Relaxed structures: Fm-3m Ag(111) on F-43m InAs(111)A

9 cells of Ag(111) on 4 of InAs(111)A, with [01-1] along [10-1]; the film is strained by −0.6% and −0.6% in the plane and +0.6% along its normal. The learned potential PET-MAD placed the film on the substrate, for up to three pairs of terminations. DFT then relaxed up to 6 Å on each side of the interface, with the rest of the substrate held and the rest of the film rigid, and the same atoms of each slab alone.

The strained slab of Fm-3m Ag(111) alone (Ag45), relaxed in r2SCAN+rVV10:
45
Lattice="8.6093 0 0 -4.3047 7.4559 0 0 0 23.04" pbc="T T F"
Ag 1.286 0.923 6.785
Ag 4.156 0.923 6.785
Ag 7.026 0.923 6.784
Ag -0.149 3.409 6.785
Ag 2.721 3.409 6.786
Ag 5.591 3.409 6.785
Ag -1.584 5.894 6.785
Ag 1.286 5.894 6.785
Ag 4.156 5.894 6.784
Ag -0.148 1.751 9.161
Ag 2.721 1.752 9.162
Ag 5.592 1.751 9.162
Ag -1.583 4.237 9.161
Ag 1.287 4.237 9.16
Ag 4.157 4.237 9.162
Ag -3.018 6.722 9.161
Ag -0.148 6.722 9.161
Ag 2.721 6.722 9.16
Ag 2.719 0.095 11.52
Ag 5.589 0.095 11.52
Ag 8.459 0.095 11.52
Ag 1.285 2.581 11.52
Ag 4.154 2.581 11.52
Ag 7.024 2.581 11.52
Ag -0.15 5.066 11.52
Ag 2.719 5.066 11.52
Ag 5.589 5.066 11.52
Ag 1.289 0.923 13.883
Ag 4.158 0.923 13.883
Ag 7.028 0.923 13.883
Ag -0.146 3.408 13.883
Ag 2.723 3.408 13.883
Ag 5.593 3.408 13.883
Ag -1.581 5.893 13.883
Ag 1.289 5.893 13.883
Ag 4.158 5.893 13.883
Ag -0.149 1.752 16.256
Ag 2.721 1.752 16.256
Ag 5.591 1.752 16.256
Ag -1.583 4.238 16.256
Ag 1.286 4.238 16.256
Ag 4.156 4.238 16.256
Ag -3.018 6.723 16.256
Ag -0.149 6.723 16.256
Ag 2.721 6.723 16.256

The interface (Ag45As28In28), relaxed in r2SCAN+rVV10:
101
Lattice="8.6093 0 0 -4.3047 7.4559 0 0 0 48" pbc="T T F"
As 4.307 2.415 6.792
As -2.089 6.244 6.791
As 2.097 6.245 6.792
In 2.574 3.971 7.968
In 6.053 3.959 7.96
In 4.309 6.977 7.959
In 0.003 7.455 7.957
As 0 0.017 10.551
As -2.137 3.715 10.556
As 2.136 3.714 10.558
As 0 7.451 10.586
In 2.167 1.229 11.44
In 6.443 1.23 11.44
In -0.002 4.984 11.441
In 4.304 4.97 11.45
As 2.152 1.243 14.076
As 6.457 1.243 14.076
As 0 4.971 14.076
As 4.305 4.971 14.076
In 0 2.485 14.954
In 4.305 2.485 14.954
In -2.152 6.213 14.954
In 2.152 6.213 14.954
As 0 2.485 17.59
As 4.305 2.485 17.59
As -2.152 6.213 17.59
As 2.152 6.213 17.59
In 0 0 18.469
In 4.305 0 18.469
In -2.152 3.728 18.469
In 2.152 3.728 18.469
As 0 0 21.105
As 4.305 0 21.105
As -2.152 3.728 21.105
As 2.152 3.728 21.105
In 2.152 1.243 21.984
In 6.457 1.243 21.984
In 0 4.971 21.984
In 4.305 4.971 21.984
As 2.152 1.243 24.62
As 6.457 1.243 24.62
As 0 4.971 24.62
As 4.305 4.971 24.62
In 4.257 2.513 25.441
In 0.002 2.485 25.504
In -2.142 6.207 25.522
In 2.154 6.212 25.505
As 5.179 1.979 27.802
As 0.163 2.343 28.154
As 2.355 6.144 28.156
As -2.123 6.196 28.165
In -1.824 3.767 29.225
In 0.128 7.152 29.228
In 1.827 3.915 29.388
In -4.207 7.399 29.392
As 4.095 2.609 29.889
Ag 7.053 0.905 31.742
Ag -0.149 3.415 31.694
Ag -1.592 5.896 31.671
Ag 1.278 5.887 31.695
Ag 4.158 0.842 31.819
Ag 1.293 0.912 31.797
Ag 5.659 3.443 31.817
Ag 4.167 5.889 31.8
Ag 2.653 3.446 32.007
Ag -0.13 1.749 34.141
Ag 5.63 1.727 34.14
Ag -1.555 4.227 34.139
Ag -0.128 6.698 34.14
Ag 2.731 6.705 34.142
Ag 2.748 1.713 34.186
Ag 1.279 4.239 34.213
Ag 4.201 4.23 34.186
Ag -2.972 6.694 34.156
Ag 2.774 0.062 36.506
Ag 5.644 0.062 36.506
Ag 8.513 0.062 36.506
Ag 1.339 2.548 36.506
Ag 4.209 2.548 36.506
Ag 7.079 2.548 36.506
Ag -0.096 5.033 36.506
Ag 2.774 5.033 36.506
Ag 5.644 5.033 36.506
Ag 1.343 0.89 38.868
Ag 4.213 0.89 38.868
Ag 7.083 0.89 38.868
Ag -0.092 3.375 38.868
Ag 2.778 3.375 38.868
Ag 5.648 3.375 38.868
Ag -1.527 5.86 38.868
Ag 1.343 5.86 38.868
Ag 4.213 5.86 38.868
Ag -0.094 1.72 41.242
Ag 2.776 1.72 41.242
Ag 5.645 1.72 41.242
Ag -1.529 4.205 41.242
Ag 1.341 4.205 41.242
Ag 4.21 4.205 41.242
Ag -2.964 6.69 41.242
Ag -0.094 6.69 41.242
Ag 2.776 6.69 41.242
